Relaxed crystal structures

Hf3InH2 (Ama2), relaxed in r2SCAN+rVV10:
{"group": "Ama2", "cell": {"a": 5.704, "b": 8.023, "c": 7.946}, "sites": [["Hf", "4a", 0, 0, 0], ["Hf", "4b", 0.25, 0.1205, 0.3581], ["Hf", "4b", 0.25, 0.3711, 0.1134], ["In", "4b", 0.25, 0.2453, 0.7408], ["H", "4a", 0, 0, 0.4892], ["H", "4b", 0.25, 0.3738, 0.37]]}

Hf3InC2 (P63/mmc), relaxed in r2SCAN+rVV10:
{"group": "P6_3/mmc", "cell": {"a": 3.304, "c": 20.008}, "sites": [["Hf", "2a", 0, 0, 0], ["Hf", "4f", "1/3", "2/3", 0.1264], ["In", "2b", 0, 0, 0.25], ["C", "4f", "2/3", "1/3", 0.0691]]}

Hf2InN (P63/mmc), relaxed in r2SCAN+rVV10:
{"group": "P6_3/mmc", "cell": {"a": 3.221, "c": 14.755}, "sites": [["Hf", "4f", "1/3", "2/3", 0.0847], ["In", "2d", "1/3", "2/3", 0.75], ["N", "2a", 0, 0, 0]]}

Hf2In3C (P-3m1), relaxed in r2SCAN+rVV10:
{"group": "P-3m1", "cell": {"a": 3.358, "c": 12.006}, "sites": [["C", "1a", 0, 0, 0], ["Hf", "2d", "1/3", "2/3", 0.0994], ["In", "2d", "2/3", "1/3", 0.3001], ["In", "1b", 0, 0, 0.5]]}

InHfS2 (R-3m), relaxed in r2SCAN+rVV10:
{"group": "R-3m", "cell": {"a": 3.53, "c": 25.837}, "sites": [["In", "3a", 0, 0, 0], ["Hf", "3b", 0, 0, 0.5], ["S", "6c", 0, 0, 0.2252]]}

InHfS2 (R-3m), relaxed in r2SCAN:
{"group": "R-3m", "cell": {"a": 3.552, "c": 26.39}, "sites": [["In", "3a", 0, 0, 0], ["Hf", "3b", 0, 0, 0.5], ["S", "6c", 0, 0, 0.2237]]}

Hf2In5C (R-3m), relaxed in r2SCAN+rVV10:
{"group": "R-3m", "cell": {"a": 3.302, "c": 54.374}, "sites": [["C", "3a", 0, 0, 0], ["Hf", "6c", 0, 0, 0.3558], ["In", "6c", 0, 0, 0.7342], ["In", "6c", 0, 0, 0.1154], ["In", "3b", 0, 0, 0.5]]}

Hf4In3C2Cl2 (P-3m1), relaxed in r2SCAN+rVV10:
{"group": "P-3m1", "cell": {"a": 3.367, "c": 20.922}, "sites": [["In", "1a", 0, 0, 0], ["In", "2d", "1/3", "2/3", 0.1146], ["Hf", "2d", "2/3", "1/3", 0.2291], ["C", "2c", 0, 0, 0.2871], ["Hf", "2d", "1/3", "2/3", 0.3424], ["Cl", "2d", "2/3", "1/3", 0.427]]}

Hf2In3CCl2 (P-3m1), relaxed in r2SCAN+rVV10:
{"group": "P-3m1", "cell": {"a": 3.344, "c": 18.316}, "sites": [["C", "1a", 0, 0, 0], ["Hf", "2d", "1/3", "2/3", 0.0642], ["Cl", "2d", "2/3", "1/3", 0.1618], ["In", "2d", "1/3", "2/3", 0.3548], ["In", "1b", 0, 0, 0.5]]}

In3Hf2NCl2 (P-3m1), relaxed in r2SCAN+rVV10:
{"group": "P-3m1", "cell": {"a": 3.337, "c": 18.121}, "sites": [["N", "1a", 0, 0, 0], ["Hf", "2d", "1/3", "2/3", 0.0616], ["Cl", "2d", "2/3", "1/3", 0.1591], ["In", "2d", "1/3", "2/3", 0.3536], ["In", "1b", 0, 0, 0.5]]}

Hf2In2CCl2 (R-3m), relaxed in r2SCAN+rVV10:
{"group": "R-3m", "cell": {"a": 3.344, "c": 47.263}, "sites": [["C", "3a", 0, 0, 0], ["Hf", "6c", 0, 0, 0.6915], ["Cl", "6c", 0, 0, 0.3961], ["In", "6c", 0, 0, 0.1381]]}

Hf2In3CCl2 (P-3m1), relaxed in r2SCAN+rVV10:
{"group": "P-3m1", "cell": {"a": 3.355, "c": 35.271}, "sites": [["Cl", "2d", "1/3", "2/3", 0.0433], ["Hf", "2d", "2/3", "1/3", 0.0939], ["C", "2c", 0, 0, 0.1271], ["Hf", "2d", "1/3", "2/3", 0.1604], ["Cl", "2d", "2/3", "1/3", 0.211], ["In", "2d", "1/3", "2/3", 0.3104], ["In", "2c", 0, 0, 0.3867], ["In", "2d", "2/3", "1/3", 0.4621]]}
